Relaxed structures from a DFT study of B on Si's site next to O on C's site in SiC (F-43m)

They can include metastable forms and reference structures, such as a clean host or a free molecule. Learned potentials proposed many of the starting structures, and made any amorphous part.

A periodic cell (BC127OSi127, charge +1), relaxed in HSE06:
256
Lattice="-8.6979 8.6979 8.6979 8.6979 -8.6979 8.6979 8.6979 8.6979 -8.6979" pbc="T T T"
C 7.613 7.611 -7.611
Si 8.686 6.527 -6.512
Si 6.522 8.704 -6.521
C 7.607 5.436 -5.434
C 11.958 5.435 -5.435
C 5.436 7.615 -5.435
Si 8.696 4.351 -4.344
Si 6.52 6.527 -4.346
Si 4.347 8.7 -4.347
C 7.612 3.265 -3.261
C 11.961 3.262 -3.261
C 5.435 5.438 -3.261
C 9.785 5.439 -3.261
C 7.609 7.615 -3.262
C 5.432 9.792 -3.258
C 3.268 11.997 -3.226
Si 4.354 2.182 -2.18
Si 13.049 2.174 -2.173
Si 10.872 4.349 -2.173
Si 6.524 4.352 -2.173
Si 4.348 6.524 -2.174
Si 8.697 6.527 -2.173
Si 6.521 8.7 -2.174
Si 4.345 10.869 -2.171
C 3.266 1.093 -1.092
C 11.961 1.089 -1.086
C 1.089 3.261 -1.088
C 5.437 3.264 -1.088
C 9.783 3.261 -1.087
C 3.261 5.437 -1.087
C 7.612 5.438 -1.086
C 5.438 7.611 -1.086
C 3.26 9.784 -1.086
C 1.078 11.951 -1.073
O 3.09 13.963 -0.916
Si 13.047 0.006 0.004
Si 2.178 2.176 -0.004
Si 6.52 2.17 -0.005
Si 10.872 2.175 0
Si 0 4.349 0
Si 8.697 4.349 0
Si 4.351 4.35 0.001
Si 2.174 6.522 0
Si 6.528 6.524 0.004
Si 4.351 8.693 0.001
Si 2.167 10.851 0.007
Si 4.338 13.003 0.044
Si 2.13 15.211 0.044
C 11.959 -1.082 1.09
C 1.091 1.084 1.083
C 5.427 1.061 1.06
C 9.781 1.087 1.086
C 14.134 1.096 1.095
C -1.088 3.263 1.09
C 3.262 3.261 1.085
C 7.61 3.259 1.086
C 11.96 3.264 1.088
C 1.085 5.436 1.088
C 5.441 5.437 1.09
C 9.787 5.437 1.088
C 3.263 7.61 1.087
C 7.619 7.611 1.095
C 1.084 9.78 1.09
C 5.435 9.789 1.086
C 3.247 11.951 1.096
C 1.078 14.12 1.096
Si 4.345 -2.178 2.178
Si 13.045 -2.171 2.175
Si 2.172 -0.007 2.164
Si 6.517 -0.006 2.161
Si 10.87 0.006 2.176
Si -0.001 2.176 2.175
Si 4.349 2.163 2.159
Si 8.697 2.174 2.173
Si 13.047 2.19 2.186
Si 2.174 4.349 2.174
Si 6.528 4.347 2.176
Si -2.178 4.354 2.179
Si 10.876 4.353 2.173
Si -0.001 6.526 2.175
Si 4.352 6.522 2.175
Si 8.713 6.524 2.186
Si 2.176 8.693 2.176
Si 6.529 8.697 2.177
Si -0.002 10.871 2.176
Si 4.352 10.861 2.186
Si 2.167 13.04 2.196
C 3.262 1.077 3.249
C 11.958 -3.26 3.26
C 1.087 -1.087 3.258
C 5.432 -1.091 3.255
C 9.777 -1.087 3.253
C -1.092 1.095 3.265
C 7.606 1.084 3.254
C 11.959 1.1 3.272
C -3.27 3.289 3.288
C 1.083 3.263 3.262
C 5.436 3.254 3.253
C 9.789 3.266 3.266
C -1.093 5.44 3.267
C 3.263 5.435 3.26
C 7.623 5.437 3.272
C 1.09 7.61 3.26
C 5.439 7.611 3.263
C -1.085 9.788 3.259
C 3.261 9.783 3.264
C 1.084 11.957 3.267
Si 13.045 -4.346 4.348
Si 6.521 -2.175 4.346
Si 10.867 -2.174 4.343
Si -0.003 0.006 4.35
Si 4.347 -0.002 4.347
Si 8.695 -0.001 4.343
Si 2.172 2.173 4.344
Si 6.522 2.172 4.343
Si 4.349 4.345 4.343
Si -2.169 6.548 4.343
Si 2.177 6.523 4.348
Si -4.325 8.704 4.343
Si 0.009 8.704 4.343
Si -2.169 10.883 4.343
Si 4.351 -4.35 4.353
Si 2.173 -2.172 4.353
Si -2.181 2.188 4.355
Si 10.87 2.185 4.356
Si 8.708 4.347 4.356
Si -4.348 4.41 4.376
Si -0.005 4.354 4.352
Si 6.525 6.523 4.351
Si 4.351 8.695 4.352
Si 2.176 10.871 4.354
C 11.96 -5.434 5.434
C 5.438 -3.263 5.436
C 9.781 -3.261 5.431
C 3.259 -1.085 5.436
C 7.609 -1.087 5.432
C 11.957 -1.087 5.434
C 1.079 1.096 5.436
C 5.436 1.087 5.432
C 9.785 1.091 5.436
C -1.114 3.289 5.444
C 3.261 3.259 5.431
C 7.613 3.263 5.436
C 1.089 5.437 5.435
C 5.436 5.435 5.434
C -1.074 7.621 5.426
C 3.263 7.61 5.437
C 7.617 7.607 5.44
C -3.253 9.8 5.426
C 1.09 9.787 5.437
C 5.439 9.784 5.436
C 9.822 5.444 5.472
C -3.326 5.56 5.499
C -5.313 7.547 5.5
B -4.074 6.798 6.248
Si 6.528 -4.353 6.523
Si 10.871 -4.348 6.521
Si 4.348 -2.175 6.523
Si 8.696 -2.176 6.52
Si 2.17 0.006 6.523
Si 6.52 -0.003 6.52
Si 10.87 -0.004 6.521
Si -0.012 2.19 6.523
Si 4.347 2.174 6.52
Si 8.686 2.163 6.52
Si 2.175 4.348 6.521
Si 6.518 4.348 6.521
Si 10.828 4.306 6.534
Si -2.202 4.41 6.522
Si 0.007 6.529 6.518
Si 4.348 6.523 6.524
Si 8.694 6.52 6.527
Si -6.463 8.671 6.522
Si -2.169 8.704 6.499
Si 2.177 8.699 6.524
Si 6.525 8.696 6.524
Si -0.001 10.872 6.521
C -3.326 7.547 7.487
C 5.441 -5.439 7.61
C 3.261 -3.262 7.61
C 7.612 -3.263 7.609
C 1.083 -1.082 7.61
C 5.435 -1.088 7.609
C 9.785 -1.088 7.608
C -1.098 1.1 7.61
C 3.26 1.089 7.609
C 7.607 1.085 7.611
C -3.298 3.299 7.603
C 1.086 3.264 7.61
C 5.435 3.262 7.608
C -1.082 5.441 7.606
C 3.262 5.436 7.611
C 7.609 5.435 7.612
C -7.574 7.575 7.603
C 1.089 7.612 7.61
C 5.436 7.613 7.612
C -1.093 9.78 7.607
Si -2.202 6.525 8.637
Si -4.348 8.671 8.637
Si 6.528 -6.525 8.7
Si 4.351 -4.349 8.697
Si 2.173 -2.172 8.697
Si 6.524 -2.175 8.695
Si -0.002 0.006 8.7
Si 4.347 0.001 8.695
Si 8.696 -0.005 8.696
Si -2.182 2.185 8.7
Si 2.174 2.175 8.698
Si 6.518 2.173 8.696
Si 4.347 4.349 8.698
Si 8.676 4.342 8.705
Si 0.001 4.353 8.694
Si 2.175 6.526 8.699
Si 6.518 6.526 8.699
Si -8.688 8.691 8.7
Si -0.005 8.695 8.693
C -3.298 5.444 9.748
C -5.429 7.575 9.748
C 5.437 -3.261 9.783
C 3.262 -1.085 9.783
C 7.612 -1.088 9.782
C 1.088 1.087 9.788
C 5.435 1.089 9.782
C -1.092 3.266 9.781
C 3.261 3.261 9.786
C 7.605 3.259 9.788
C 1.086 5.437 9.783
C 5.435 5.439 9.785
C -1.114 7.603 9.758
Si 4.354 -2.169 10.865
Si 2.179 -0.003 10.877
Si 6.528 0.006 10.862
Si 0.001 2.174 10.873
Si 4.35 2.174 10.873
Si -2.182 4.347 10.862
Si 2.174 4.349 10.872
Si 6.518 4.351 10.873
Si -0.012 6.524 10.857
C 5.445 -1.077 11.945
C -1.098 5.437 11.947
C 3.266 -3.257 11.954
C 1.114 -1.095 11.986
C -1.08 1.084 11.963
C 3.265 1.082 11.965
C -3.263 3.263 11.956
C 1.088 3.259 11.96
C 5.435 3.265 11.958
Si -2.169 2.172 13.048
Si 2.179 2.17 13.05
Si -0.002 4.347 13.041
Si 2.235 -2.173 13.074
Si 0.013 -0.006 13.053
C 1.114 1.061 14.142
C -1.079 3.254 14.133
Si 0.015 2.163 15.221
C -1.075 1.077 16.308

A periodic cell (BC127OSi127, charge +1), relaxed in DD-r2SCAN (15.3% exact exchange):
256
Lattice="-8.6886 8.6886 8.6886 8.6886 -8.6886 8.6886 8.6886 8.6886 -8.6886" pbc="T T T"
C 7.605 7.602 -7.603
Si 8.677 6.519 -6.505
Si 6.515 8.694 -6.513
C 7.599 5.43 -5.427
C 11.945 5.429 -5.429
C 5.43 7.606 -5.429
Si 8.687 4.346 -4.339
Si 6.513 6.519 -4.341
Si 4.342 8.691 -4.342
C 3.258 3.26 -3.26
C 7.604 3.261 -3.257
C 11.948 3.258 -3.257
C 5.429 5.431 -3.258
C 9.774 5.432 -3.257
C 7.601 7.606 -3.258
C 5.425 9.781 -3.254
C 3.264 11.983 -3.222
Si 4.349 2.179 -2.177
Si 13.035 2.171 -2.17
Si 6.517 4.347 -2.171
Si 10.86 4.344 -2.17
Si 4.343 6.516 -2.171
Si 8.687 6.519 -2.17
Si 6.514 8.691 -2.171
Si 4.34 10.857 -2.168
C 3.262 1.091 -1.09
C 11.948 1.087 -1.085
C 1.087 3.257 -1.086
C 5.431 3.26 -1.086
C 9.773 3.257 -1.085
C 3.257 5.43 -1.086
C 7.603 5.432 -1.085
C 5.432 7.602 -1.084
C 3.256 9.773 -1.084
C 1.077 11.938 -1.073
O 3.085 13.946 -0.914
Si 13.032 0.005 0.005
Si 2.175 2.174 -0.003
Si 6.513 2.167 -0.004
Si 10.86 2.172 0.001
Si -0.001 4.344 0
Si 4.346 4.345 0.001
Si 8.688 4.344 0.001
Si 2.171 6.515 0
Si 6.521 6.516 0.005
Si 4.346 8.683 0.002
Si 2.165 10.84 0.007
Si 4.334 12.989 0.043
Si 2.128 15.195 0.043
C 11.946 -1.081 1.09
C 1.09 1.082 1.082
C 5.421 1.06 1.06
C 9.771 1.085 1.085
C 14.119 1.094 1.094
C -1.087 3.259 1.09
C 3.258 3.257 1.084
C 7.601 3.255 1.085
C 11.947 3.26 1.088
C 1.084 5.429 1.088
C 5.435 5.43 1.09
C 9.776 5.43 1.088
C 3.26 7.601 1.086
C 7.61 7.602 1.094
C 1.083 9.769 1.089
C 5.429 9.777 1.086
C 3.245 11.938 1.095
C 1.077 14.105 1.095
Si 4.34 -2.177 2.176
Si 13.031 -2.169 2.173
Si 2.169 -0.007 2.163
Si 6.51 -0.006 2.159
Si 10.858 0.005 2.174
Si -0.002 2.173 2.173
Si 4.344 2.16 2.157
Si 8.687 2.171 2.171
Si 13.032 2.187 2.184
Si -2.176 4.349 2.177
Si 2.172 4.344 2.172
Si 6.521 4.341 2.174
Si 10.864 4.348 2.171
Si -0.001 6.518 2.172
Si 4.347 6.515 2.173
Si 8.703 6.516 2.184
Si 2.174 8.683 2.174
Si 6.522 8.687 2.176
Si 4.347 10.849 2.184
Si -0.002 10.859 2.174
Si 2.165 13.026 2.193
C 3.258 1.075 3.246
C 11.945 -3.257 3.257
C 1.086 -1.087 3.255
C 5.425 -1.091 3.251
C 9.766 -1.086 3.25
C -1.091 1.093 3.262
C 7.598 1.082 3.251
C 11.946 1.098 3.269
C 5.43 3.25 3.25
C -3.267 3.284 3.284
C 1.082 3.259 3.259
C 9.778 3.262 3.262
C -1.092 5.434 3.264
C 3.259 5.429 3.257
C 7.614 5.43 3.269
C 1.089 7.602 3.257
C 5.433 7.602 3.26
C -1.084 9.777 3.256
C 3.257 9.772 3.261
C 1.083 11.944 3.264
Si 4.346 -4.346 4.349
Si 13.031 -4.342 4.343
Si 2.17 -2.17 4.349
Si 6.514 -2.174 4.342
Si 10.856 -2.172 4.339
Si -0.004 0.006 4.346
Si 4.342 -0.003 4.342
Si 8.685 -0.002 4.339
Si 2.169 2.17 4.34
Si 6.515 2.169 4.339
Si -0.005 4.349 4.347
Si 4.344 4.34 4.339
Si -2.166 6.54 4.338
Si 2.175 6.515 4.343
Si 6.518 6.515 4.347
Si -4.321 8.695 4.338
Si 0.009 8.694 4.339
Si 4.347 8.685 4.347
Si -2.167 10.87 4.339
Si 2.174 10.859 4.35
Si -2.179 2.185 4.351
Si 10.858 2.182 4.351
Si 8.698 4.342 4.351
Si -4.344 4.404 4.371
C 5.432 -3.26 5.43
C 9.771 -3.258 5.425
C 3.256 -1.084 5.43
C 7.601 -1.087 5.427
C 11.944 -1.086 5.428
C 1.078 1.094 5.43
C 5.43 1.085 5.427
C 9.774 1.089 5.431
C -1.113 3.284 5.439
C 3.258 3.255 5.425
C 7.605 3.258 5.431
C 1.087 5.431 5.429
C 5.43 5.428 5.428
C -1.073 7.612 5.421
C 3.259 7.602 5.431
C 7.609 7.598 5.435
C -3.249 9.788 5.421
C 1.089 9.776 5.431
C 5.433 9.773 5.431
C 9.811 5.436 5.466
C -3.321 5.551 5.492
C -5.31 7.54 5.492
B -4.072 6.789 6.243
Si 6.521 -4.349 6.517
Si 10.859 -4.343 6.515
Si 4.343 -2.173 6.517
Si 8.687 -2.174 6.514
Si 2.167 0.005 6.517
Si 6.513 -0.003 6.514
Si 10.859 -0.005 6.515
Si -0.012 2.187 6.517
Si 4.342 2.171 6.514
Si 8.677 2.16 6.514
Si 2.173 4.343 6.515
Si 6.511 4.342 6.515
Si 10.817 4.301 6.527
Si -2.199 4.404 6.516
Si 0.007 6.521 6.511
Si 4.343 6.516 6.517
Si 8.684 6.512 6.521
Si -6.457 8.662 6.516
Si -2.166 8.695 6.492
Si 2.175 8.689 6.518
Si 6.518 8.686 6.518
Si -0.001 10.86 6.515
C -3.321 7.54 7.482
C 5.435 -5.434 7.603
C 3.257 -3.259 7.602
C 7.603 -3.26 7.601
C 1.082 -1.081 7.603
C 5.429 -1.087 7.601
C 9.774 -1.087 7.601
C -1.097 1.098 7.603
C 3.257 1.087 7.601
C 7.599 1.083 7.603
C -3.295 3.294 7.596
C 1.084 3.26 7.602
C 5.429 3.258 7.601
C -1.082 5.435 7.598
C 3.258 5.43 7.603
C 7.601 5.429 7.604
C -7.567 7.566 7.596
C 1.087 7.604 7.602
C 5.43 7.604 7.605
C -1.092 9.769 7.599
Si -2.199 6.517 8.629
Si -4.344 8.662 8.629
Si 6.521 -6.519 8.691
Si 4.346 -4.345 8.688
Si 2.171 -2.17 8.688
Si 6.517 -2.173 8.686
Si -0.002 0.005 8.691
Si 4.343 0.001 8.686
Si 8.687 -0.006 8.687
Si -2.179 2.182 8.691
Si 2.171 2.172 8.689
Si 6.511 2.171 8.687
Si 0.001 4.348 8.685
Si 4.342 4.344 8.689
Si 8.667 4.337 8.695
Si 2.173 6.518 8.689
Si 6.511 6.518 8.69
Si -8.679 8.682 8.691
Si -0.005 8.685 8.684
C -3.295 5.436 9.738
C -5.425 7.566 9.738
C -1.113 7.594 9.748
C 5.431 -3.258 9.773
C 3.258 -1.085 9.773
C 7.604 -1.087 9.771
C 1.086 1.085 9.778
C 5.429 1.088 9.771
C -1.091 3.262 9.771
C 3.257 3.257 9.776
C 7.597 3.255 9.778
C 1.084 5.43 9.773
C 5.429 5.432 9.775
Si -0.012 6.516 10.846
Si 4.349 -2.167 10.854
Si 2.176 -0.003 10.865
Si 6.521 0.005 10.851
Si 0.001 2.171 10.862
Si 4.346 2.172 10.861
Si -2.179 4.342 10.851
Si 2.171 4.344 10.861
Si 6.511 4.346 10.862
C 3.262 -3.254 11.942
C 5.44 -1.077 11.933
C -3.259 3.258 11.944
C 1.086 3.255 11.948
C 5.429 3.261 11.945
C -1.097 5.43 11.935
C 1.112 -1.095 11.973
C -1.079 1.082 11.951
C 3.261 1.08 11.952
Si 0.013 -0.006 13.039
Si -2.167 2.169 13.034
Si 2.176 2.167 13.036
Si -0.002 4.341 13.028
Si 2.231 -2.172 13.06
C 1.112 1.06 14.127
C -1.078 3.25 14.119
Si 0.015 2.16 15.205
C -1.075 1.075 16.291

A periodic cell (BC127OSi127, charge +1), relaxed in r2SCAN:
256
Lattice="-8.7133 8.7133 8.7133 8.7133 -8.7133 8.7133 8.7133 8.7133 -8.7133" pbc="T T T"
C 7.626 7.624 -7.624
Si 8.701 6.538 -6.523
Si 6.533 8.719 -6.531
C 7.621 5.445 -5.443
C 11.979 5.444 -5.444
C 5.445 7.628 -5.444
Si 8.712 4.359 -4.351
Si 6.531 6.538 -4.353
Si 4.355 8.715 -4.354
C 3.268 3.269 -3.269
C 7.626 3.271 -3.267
C 11.982 3.267 -3.266
C 5.445 5.447 -3.267
C 9.802 5.448 -3.266
C 7.622 7.628 -3.267
C 5.441 9.809 -3.263
C 3.273 12.017 -3.232
Si 4.361 2.185 -2.184
Si 13.072 2.177 -2.177
Si 6.536 4.359 -2.177
Si 10.891 4.356 -2.177
Si 4.356 6.534 -2.178
Si 8.712 6.538 -2.177
Si 6.532 8.715 -2.177
Si 4.352 10.888 -2.174
C 3.271 1.094 -1.093
C 11.982 1.09 -1.088
C 1.09 3.266 -1.089
C 5.447 3.269 -1.09
C 9.801 3.266 -1.088
C 3.267 5.446 -1.089
C 7.625 5.447 -1.088
C 5.448 7.624 -1.087
C 3.265 9.801 -1.087
C 1.08 11.972 -1.076
O 3.097 13.989 -0.919
Si 13.069 0.005 0.005
Si 2.181 2.18 -0.003
Si 6.531 2.173 -0.005
Si 10.891 2.178 0.001
Si -0.001 4.356 0
Si 4.358 4.357 0.001
Si 8.713 4.356 0.001
Si 2.177 6.533 0
Si 6.54 6.535 0.005
Si 4.358 8.708 0.002
Si 2.171 10.871 0.007
Si 4.348 13.025 0.045
Si 2.133 15.24 0.045
C 11.98 -1.084 1.093
C 1.093 1.085 1.085
C 5.437 1.063 1.063
C 9.799 1.088 1.088
C 14.159 1.097 1.097
C -1.091 3.268 1.093
C 3.267 3.266 1.087
C 7.623 3.264 1.088
C 11.981 3.269 1.091
C 1.087 5.445 1.091
C 5.45 5.446 1.093
C 9.804 5.446 1.091
C 3.269 7.623 1.089
C 7.632 7.624 1.097
C 1.086 9.797 1.092
C 5.445 9.805 1.089
C 3.254 11.972 1.098
C 1.08 14.146 1.098
Si 4.352 -2.183 2.182
Si 13.068 -2.176 2.18
Si 2.175 -0.007 2.169
Si 6.528 -0.007 2.165
Si 10.888 0.005 2.18
Si -0.002 2.18 2.18
Si 4.356 2.166 2.163
Si 8.712 2.177 2.177
Si 13.069 2.194 2.19
Si -2.182 4.361 2.183
Si 2.178 4.356 2.179
Si 6.539 4.354 2.18
Si 10.895 4.36 2.177
Si -0.001 6.537 2.179
Si 4.359 6.533 2.18
Si 8.728 6.534 2.19
Si 2.18 8.708 2.18
Si 6.541 8.712 2.182
Si -0.002 10.89 2.18
Si 4.359 10.88 2.19
Si 2.171 13.063 2.199
C 11.979 -3.266 3.266
C 1.089 -1.09 3.265
C 5.441 -1.094 3.261
C 9.794 -1.089 3.259
C -1.094 1.096 3.272
C 3.267 1.078 3.256
C 7.619 1.085 3.26
C 11.98 1.101 3.278
C -3.276 3.294 3.294
C 1.085 3.268 3.269
C 5.445 3.259 3.259
C 9.806 3.271 3.271
C -1.095 5.449 3.273
C 3.269 5.444 3.266
C 7.636 5.446 3.278
C 1.092 7.623 3.266
C 5.449 7.624 3.269
C -1.087 9.805 3.265
C 3.266 9.799 3.27
C 1.086 11.978 3.273
Si 4.358 -4.359 4.362
Si 13.068 -4.354 4.356
Si 2.176 -2.177 4.362
Si 6.532 -2.18 4.354
Si 10.887 -2.179 4.352
Si -0.004 0.006 4.358
Si 4.355 -0.003 4.354
Si 8.709 -0.002 4.351
Si -2.185 2.192 4.363
Si 2.175 2.176 4.352
Si 6.533 2.175 4.351
Si 10.888 2.188 4.363
Si -4.357 4.417 4.384
Si -0.005 4.361 4.36
Si 4.356 4.352 4.352
Si 8.722 4.354 4.363
Si 2.181 6.534 4.356
Si 6.537 6.533 4.359
Si -2.173 6.559 4.351
Si -4.333 8.719 4.351
Si 0.009 8.719 4.351
Si 4.359 8.71 4.36
Si -2.173 10.901 4.351
Si 2.18 10.89 4.362
C 5.448 -3.27 5.446
C 9.799 -3.268 5.441
C 3.265 -1.087 5.446
C 7.622 -1.09 5.442
C 11.978 -1.089 5.444
C 1.081 1.097 5.446
C 5.445 1.088 5.442
C 9.802 1.092 5.446
C 3.267 3.264 5.441
C 7.626 3.267 5.446
C 1.09 5.446 5.445
C 5.446 5.444 5.444
C -1.075 7.634 5.436
C 3.268 7.623 5.447
C -3.258 9.816 5.436
C 1.092 9.804 5.447
C 5.449 9.801 5.446
C -1.116 3.294 5.454
C 9.838 5.452 5.481
C -3.331 5.568 5.509
C -5.324 7.561 5.509
C 7.631 7.619 5.451
B -4.084 6.808 6.262
Si 6.54 -4.361 6.535
Si 10.89 -4.356 6.533
Si 4.356 -2.179 6.535
Si 8.712 -2.18 6.532
Si 2.173 0.005 6.535
Si 6.531 -0.003 6.532
Si 10.889 -0.005 6.533
Si -0.012 2.194 6.535
Si 4.355 2.177 6.532
Si 8.701 2.166 6.532
Si 10.847 4.312 6.543
Si -2.206 4.417 6.535
Si 2.179 4.356 6.533
Si 6.53 4.355 6.533
Si 0.007 6.54 6.53
Si 4.356 6.534 6.536
Si 8.709 6.53 6.539
Si -6.475 8.686 6.535
Si -2.173 8.719 6.511
Si 2.181 8.714 6.536
Si 6.537 8.711 6.537
Si -0.001 10.891 6.533
C -3.331 7.561 7.502
C 5.45 -5.449 7.624
C 3.267 -3.268 7.624
C 7.625 -3.269 7.623
C 1.085 -1.084 7.624
C 5.445 -1.09 7.623
C 9.802 -1.091 7.622
C -1.1 1.101 7.624
C 3.266 1.09 7.623
C 7.621 1.086 7.625
C -3.303 3.303 7.618
C 1.087 3.269 7.624
C 5.444 3.267 7.622
C 3.267 5.445 7.625
C 7.622 5.444 7.626
C -1.085 5.45 7.62
C -7.588 7.588 7.618
C 1.09 7.625 7.624
C 5.446 7.626 7.626
C -1.095 9.797 7.621
Si 6.539 -6.537 8.716
Si 4.358 -4.358 8.713
Si 2.177 -2.177 8.712
Si 6.536 -2.18 8.711
Si -0.002 0.005 8.716
Si 4.355 0.001 8.711
Si 8.712 -0.006 8.711
Si -2.185 2.188 8.716
Si 2.177 2.178 8.714
Si 6.529 2.177 8.711
Si 8.692 4.35 8.72
Si 0.001 4.36 8.71
Si 4.355 4.356 8.714
Si -2.206 6.535 8.653
Si 2.179 6.537 8.714
Si 6.53 6.537 8.715
Si -8.704 8.707 8.716
Si -4.357 8.686 8.653
Si -0.005 8.71 8.709
C 5.447 -3.267 9.801
C 3.268 -1.088 9.801
C 7.626 -1.09 9.799
C 1.09 1.088 9.806
C 5.445 1.091 9.799
C -1.093 3.271 9.799
C 3.266 3.266 9.804
C 7.619 3.264 9.805
C 1.087 5.446 9.801
C 5.444 5.448 9.803
C -3.303 5.452 9.766
C -5.44 7.588 9.766
C -1.116 7.615 9.776
Si 4.361 -2.173 10.885
Si 2.182 -0.003 10.896
Si 6.54 0.005 10.882
Si 0.001 2.177 10.893
Si 4.358 2.178 10.892
Si -2.185 4.354 10.882
Si 2.177 4.356 10.892
Si 6.529 4.359 10.893
Si -0.012 6.534 10.876
C 3.271 -3.263 11.976
C 1.115 -1.098 12.007
C 5.455 -1.08 11.967
C -1.082 1.085 11.985
C 3.271 1.083 11.986
C -3.268 3.267 11.978
C 1.09 3.264 11.982
C 5.445 3.271 11.979
C -1.1 5.446 11.969
Si 2.238 -2.178 13.097
Si 0.013 -0.007 13.077
Si -2.173 2.175 13.072
Si 2.182 2.173 13.073
Si -0.002 4.354 13.065
C 1.115 1.063 14.168
C -1.081 3.259 14.159
Si 0.015 2.166 15.249
C -1.078 1.078 16.338
